Relaxed crystal structures

GeSeS (P21/c), relaxed in r2SCAN+rVV10:
{"group": "P2_1/c", "cell": {"a": 6.207, "b": 8.434, "c": 5.989, "beta": 99.86}, "sites": [["Ge", "4e", 0.1269, 0.1388, 0.1275], ["Se", "4e", 0.2529, 0.6076, 0.5073], ["S", "4e", 0.2533, 0.1385, 0.4985]]}

LiAuS (Fddd), relaxed in r2SCAN+rVV10:
{"group": "Fddd", "origin": 2, "cell": {"a": 8.96, "b": 8.928, "c": 11.185}, "sites": [["Li", "16g", 0.125, 0.125, 0.4763], ["Au", "16c", 0, 0, 0], ["S", "16f", 0.125, 0.4144, 0.125]]}

RbHS3 (P21), relaxed in r2SCAN+rVV10:
{"group": "P2_1", "cell": {"a": 4.992, "b": 7.81, "c": 6.426, "beta": 105.43}, "sites": [["Rb", "2a", 0.0373, 0, 0.3047], ["H", "2a", 0.2565, 0.0847, 0.8789], ["S", "2a", 0.0726, 0.4136, 0.21], ["S", "2a", 0.3578, 0.6024, 0.3327], ["S", "2a", 0.4788, 0.204, 0.9071]]}

Cu2MgSiSe2S2 (C2), relaxed in r2SCAN+rVV10:
{"group": "C2", "cell": {"a": 11.782, "b": 5.513, "c": 5.525, "beta": 117.17}, "sites": [["Cu", "4c", 0.2502, 0, 0.2782], ["Mg", "2a", 0, 0.5112, 0], ["Si", "2b", 0, 0.9849, 0.5], ["Se", "4c", 0.1307, 0.2222, 0.8584], ["S", "4c", 0.1242, 0.7686, 0.3983]]}

Cu2MgSiSe2S2 (Pmn21), relaxed in r2SCAN+rVV10:
{"group": "Pmn2_1", "cell": {"a": 7.7, "b": 6.568, "c": 6.325}, "sites": [["Cu", "4b", 0.2524, 0.3397, 0], ["Mg", "2a", 0, 0.8287, -0.0391], ["Si", "2a", 0, 0.1836, 0.4716], ["Se", "2a", 0, 0.196, 0.8322], ["Se", "2a", 0, 0.8505, 0.369], ["S", "4b", 0.2256, 0.3417, 0.3558]]}

ScIn3S6 (R3), relaxed in r2SCAN+rVV10:
{"group": "R3", "cell": {"a": 6.55, "c": 17.612}, "sites": [["Sc", "3a", 0, 0, 0], ["In", "3a", 0, 0, 0.2053], ["In", "3a", 0, 0, 0.497], ["In", "3a", 0, 0, 0.703], ["S", "9b", 0.0024, 0.701, 0.0981], ["S", "9b", 0.0078, 0.3086, 0.5986]]}

ScIn3S6 (I41/amd), relaxed in r2SCAN+rVV10:
{"group": "I4_1/amd", "origin": 2, "cell": {"a": 7.552, "c": 32.791}, "sites": [["Sc", "8c", 0, 0, 0], ["In", "8e", 0, 0.25, 0.2045], ["In", "16h", 0, -0.02, 0.3324], ["S", "16h", 0, -0.0113, 0.2502], ["S", "16h", 0, 0.0073, 0.0781], ["S", "16h", 0, 0.0228, 0.4133]]}

GeSeS (I212121), relaxed in r2SCAN+rVV10:
{"group": "I2_12_12_1", "cell": {"a": 5.77, "b": 5.598, "c": 9.358}, "sites": [["Ge", "4c", 0, 0.25, 0.1278], ["S", "4a", 0.7719, 0, 0.25], ["Se", "4b", 0.25, 0.9947, 0]]}
